Relaxed structures: MgIn2TiN4

Films of MgIn2TiN4 with (11-20) faces were cut to different thicknesses. Each has the bulk's composition, and bare surfaces. Indices refer to the conventional cell of the ordered crystal (P-6m2). The in-plane lattice was held at the bulk's, and all atoms relaxed.

The (11-20) surface of MgIn2TiN4 (P-6m2), 3.5 Å film, relaxed in PBEsol (Quantum ESPRESSO):
16
Lattice="9.8066 0 0 0 6.0905 0 0 0 14.76" pbc="T T F"
N 2.147 5.153 6.138
N 7.659 5.153 6.138
Mg 4.903 5.126 6.253
Ti 0 5.021 6.445
N 4.903 0.909 6.885
In 2.695 0.841 7.041
In 7.111 0.841 7.041
N 0 3.347 7.058
N 0 0.302 7.702
In 2.695 3.887 7.719
In 7.111 3.887 7.719
N 4.903 3.954 7.875
Ti 0 1.976 8.315
Mg 4.903 2.081 8.507
N 2.147 2.107 8.622
N 7.659 2.107 8.622

The (11-20) surface of MgIn2TiN4 (P-6m2), 5.3 Å film, relaxed in PBEsol (Quantum ESPRESSO):
24
Lattice="9.8066 0 0 0 6.0905 0 0 0 16.5201" pbc="T T F"
N 2.071 5.115 6.297
N 7.736 5.115 6.297
In 2.762 0.964 6.536
N 4.903 0.972 6.479
In 7.045 0.964 6.536
Mg 4.903 5.027 6.484
Ti 0 4.932 6.649
N 0 3.131 6.793
Ti 0 2.027 8.26
N 2.245 2.082 8.26
Mg 4.903 2.083 8.26
N 7.562 2.082 8.26
N 4.903 4.095 8.26
In 2.506 4.198 8.26
In 7.3 4.198 8.26
N 0 5.97 8.26
N 0 3.131 9.727
Ti 0 4.932 9.871
In 2.762 0.964 9.985
N 4.903 0.972 10.041
In 7.045 0.964 9.985
Mg 4.903 5.027 10.036
N 2.071 5.115 10.223
N 7.736 5.115 10.223

The (11-20) surface of MgIn2TiN4 (P-6m2), 7.0 Å film, relaxed in PBEsol (Quantum ESPRESSO):
32
Lattice="9.8066 0 0 0 6.0905 0 0 0 18.2801" pbc="T T F"
N 2.069 5.049 6.16
N 7.737 5.049 6.16
Mg 4.903 4.965 6.317
Ti 0 5.071 6.649
In 2.744 0.83 6.749
In 7.063 0.83 6.749
N 4.903 0.862 6.661
N 0 0.278 7.89
N 0 3.728 7.852
In 2.6 4.03 8.009
In 7.206 4.03 8.009
N 4.903 3.979 8.064
N 2.157 2 8.39
Mg 4.903 1.981 8.432
N 7.649 2 8.39
Ti 0 2.011 8.803
Ti 0 5.056 9.477
Mg 4.903 5.027 9.848
N 2.157 5.046 9.89
N 7.649 5.046 9.89
N 4.903 0.934 10.216
In 2.6 0.984 10.271
In 7.206 0.984 10.271
N 0 0.683 10.428
N 0 3.324 10.39
In 2.744 3.875 11.531
In 7.063 3.875 11.531
Ti 0 2.025 11.631
N 4.903 3.908 11.619
Mg 4.903 1.919 11.963
N 2.069 2.004 12.12
N 7.737 2.004 12.12

The (11-20) surface of MgIn2TiN4 (P-6m2), 8.8 Å film, relaxed in PBEsol (Quantum ESPRESSO):
40
Lattice="9.8066 0 0 0 6.0905 0 0 0 20.0402" pbc="T T F"
N 2 5.155 6.262
N 7.806 5.155 6.262
N 4.903 0.945 6.449
Mg 4.903 5.015 6.398
In 2.774 0.955 6.519
In 7.032 0.955 6.519
Ti 0 5.075 6.764
N 0 3.352 7.124
In 2.567 4.106 8.107
N 4.903 4.054 8.138
In 7.24 4.106 8.107
N 2.189 2.02 8.223
N 7.617 2.02 8.223
Mg 4.903 2.029 8.257
N 0 0.009 8.431
Ti 0 2.02 8.403
In 2.677 0.96 10.02
N 4.903 0.974 10.02
In 7.13 0.96 10.02
N 0 2.966 10.02
Ti 0 5.025 10.02
N 2.184 4.985 10.02
Mg 4.903 4.979 10.02
N 7.622 4.985 10.02
N 0 0.009 11.609
Ti 0 2.02 11.637
N 2.189 2.02 11.817
Mg 4.903 2.029 11.783
N 7.617 2.02 11.817
In 2.567 4.106 11.933
N 4.903 4.054 11.902
In 7.24 4.106 11.933
N 0 3.352 12.916
Ti 0 5.075 13.276
In 2.774 0.955 13.521
In 7.032 0.955 13.521
N 4.903 0.945 13.591
Mg 4.903 5.015 13.643
N 2 5.155 13.778
N 7.806 5.155 13.778
